Relaxed crystal structures

Li6NICl2 (C2/m), relaxed in HSE06:
{"group": "C2/m", "cell": {"a": 8.375, "b": 8.255, "c": 6.677, "beta": 126.33}, "sites": [["Li", "4i", 0.0949, 0, 0.7995], ["Li", "8j", 0.1775, 0.1673, 0.2147], ["N", "2a", 0, 0, 0], ["I", "2b", 0, 0.5, 0], ["Cl", "4h", 0, 0.2208, 0.5]]}

Li2ZrN2 (P-3m1), relaxed in HSE06:
{"group": "P-3m1", "cell": {"a": 3.267, "c": 5.41}, "sites": [["Zr", "1a", 0, 0, 0], ["N", "2d", "1/3", "2/3", 0.2221], ["Li", "2d", "1/3", "2/3", 0.6157]]}

Li2TiN2 (P-3m1), relaxed in HSE06:
{"group": "P-3m1", "cell": {"a": 3.05, "c": 5.361}, "sites": [["Ti", "1a", 0, 0, 0], ["N", "2d", "1/3", "2/3", 0.2106], ["Li", "2d", "1/3", "2/3", 0.6297]]}

Li6NBr3 (Fm-3m), relaxed in HSE06:
{"group": "Fm-3m", "cell": {"a": 8.952}, "sites": [["N", "4a", 0, 0, 0], ["Br", "4b", 0.5, 0.5, 0.5], ["Br", "8c", 0.25, 0.25, 0.25], ["Li", "24e", 0.2106, 0, 0]]}

Li4AlTaN4 (P2/m), relaxed in HSE06:
{"group": "P2/m", "cell": {"a": 5.332, "b": 3.07, "c": 5.371, "beta": 89.35}, "sites": [["Ta", "1a", 0, 0, 0], ["Al", "1e", 0.5, 0.5, 0], ["N", "2m", 0.3336, 0, 0.2052], ["N", "2n", 0.8389, 0.5, 0.2178], ["Li", "2m", 0.3427, 0, 0.6336], ["Li", "2n", 0.8225, 0.5, 0.6228]]}

Li4AlVN4 (P2/m), no spin, relaxed in HSE06:
{"group": "P2/m", "cell": {"a": 5.152, "b": 2.962, "c": 5.355, "beta": 89.85}, "sites": [["V", "1a", 0, 0, 0], ["Al", "1e", 0.5, 0.5, 0], ["N", "2m", 0.3256, 0, 0.2007], ["N", "2n", 0.8409, 0.5, 0.2051], ["Li", "2m", 0.3365, 0, 0.6391], ["Li", "2n", 0.8313, 0.5, 0.6356]]}

Li2TiN2 (P-4m2), relaxed in HSE06:
{"group": "P-4m2", "cell": {"a": 3.149, "c": 4.932}, "sites": [["Ti", "1a", 0, 0, 0], ["N", "2g", 0, 0.5, 0.2321], ["Li", "1c", 0.5, 0.5, 0.5], ["Li", "1d", 0, 0, 0.5]]}

Li2TiN2 (Ibam), relaxed in HSE06:
{"group": "Ibam", "cell": {"a": 5.219, "b": 8, "c": 5.483}, "sites": [["Ti", "4a", 0, 0, 0.25], ["N", "8j", 0.2004, 0.1051, 0], ["Li", "8j", 0.0678, 0.342, 0]]}

Li2TiN2 (C2/c), relaxed in HSE06:
{"group": "C2/c", "cell": {"a": 11.961, "b": 3.067, "c": 5.308, "beta": 116.52}, "sites": [["Li", "8f", 0.1856, 0.2274, 0.1018], ["Ti", "4e", 0, 0.2888, 0.25], ["N", "8f", 0.1061, 0.2701, 0.6886]]}

Li2TiN2 (Pmma), relaxed in HSE06:
{"group": "Pmma", "cell": {"a": 6.609, "b": 3.311, "c": 4.802}, "sites": [["Ti", "2e", 0.25, 0, 0.2044], ["N", "2a", 0, 0, 0], ["N", "2f", 0.25, 0.5, 0.4052], ["Li", "4j", 0.9396, 0.5, 0.2592]]}

Li2TiN2 (P42/nnm), relaxed in HSE06:
{"group": "P4_2/nnm", "origin": 1, "cell": {"a": 4.841, "c": 4.066}, "sites": [["Ti", "2a", 0, 0, 0], ["N", "4e", 0.25, 0.25, 0.25], ["Li", "4c", 0, 0.5, 0]]}

Li4ZrTiN4 (P2), relaxed in HSE06:
{"group": "P2", "cell": {"a": 5.489, "b": 3.183, "c": 5.381, "beta": 90.03}, "sites": [["Ti", "1a", 0, 0.048, 0], ["Zr", "1c", 0.5, 0.4967, 0], ["N", "2e", 0.3233, 0.0029, 0.2201], ["N", "2e", 0.8409, 0.4727, 0.2156], ["Li", "2e", 0.3248, -0.0111, 0.6166], ["Li", "2e", 0.8397, 0.4992, 0.6265]]}

Li4ZrTiN4 (Pmm2), relaxed in HSE06:
{"group": "Pmm2", "cell": {"a": 6.887, "b": 3.43, "c": 4.797}, "sites": [["Ti", "1a", 0, 0, 0.202], ["Zr", "1c", 0.5, 0, 0.7784], ["N", "2e", 0.2353, 0, -0.0096], ["N", "1b", 0, 0.5, 0.3933], ["N", "1d", 0.5, 0.5, 0.5515], ["Li", "2f", 0.2965, 0.5, 0.2465], ["Li", "2f", 0.1758, 0.5, 0.735]]}

Li4ZrTiN4 (Cm), relaxed in HSE06:
{"group": "Cm", "cell": {"a": 5.5, "b": 3.166, "c": 10.754, "beta": 89.95}, "sites": [["Zr", "2a", 0, 0, 0], ["Ti", "2a", 0.0262, 0, 0.4999], ["N", "2a", 0.3329, 0, 0.1146], ["N", "2a", 0.6667, 0, 0.8855], ["N", "2a", 0.3298, 0, 0.6032], ["N", "2a", 0.6618, 0, 0.3969], ["Li", "2a", 0.3352, 0, 0.3174], ["Li", "2a", 0.6661, 0, 0.1953], ["Li", "2a", 0.3335, 0, 0.8046], ["Li", "2a", 0.6678, 0, 0.6825]]}
